Relaxed surfaces of BaB2Se6 (Cmce)

Miller indices refer to the conventional cell with roughly a = 11.3 Å, b = 7.7 Å, c = 10.3 Å. A slab's termination, or an adsorbate's site, needn't be the most stable one. Unless it was free, the lattice is the bulk crystal's, which may come from another functional.

A (001) slab (8 B, 4 Ba and 24 Se atoms), relaxed in r2SCAN+rVV10 with the first 18 atoms held:
36
Lattice="6.8284 0 0 -2.4906 6.358 0 0 0 34.1469" pbc="T T F"
Se 1.731 2.538 13.054
Se 4.919 3.025 13.524
Se 1.023 5.684 13.524
Ba 0 0 14.496
B 3.227 2.457 14.496
B 1.111 3.901 14.496
Se 3.315 0.674 15.469
Se -0.581 3.333 15.469
Se 2.606 3.82 15.938
Se 0.437 0.641 18.209
Se 4.078 0.154 18.678
Se -1.344 3.853 18.678
B 5.77 0.722 19.651
Ba 2.169 3.179 19.651
B -1.433 5.636 19.651
Se 5.682 2.505 20.623
Se 0.26 6.204 20.623
Se 3.9 5.717 21.093
Se 0.522 0.765 7.977
Se 4.21 0.036 8.326
Se -1.502 3.933 8.326
B 5.813 0.771 9.342
B -1.402 5.694 9.342
Ba 2.189 3.208 9.654
Se 5.564 2.569 10.263
Se 0.363 6.117 10.263
Se 3.986 5.843 10.851
Se 1.818 2.664 23.296
Se 5.022 2.938 23.884
Se 0.904 5.748 23.884
Ba 0.02 0.029 24.493
B 3.257 2.515 24.805
B 1.154 3.95 24.805
Se 3.157 0.754 25.821
Se -0.449 3.215 25.821
Se 2.691 3.944 26.17
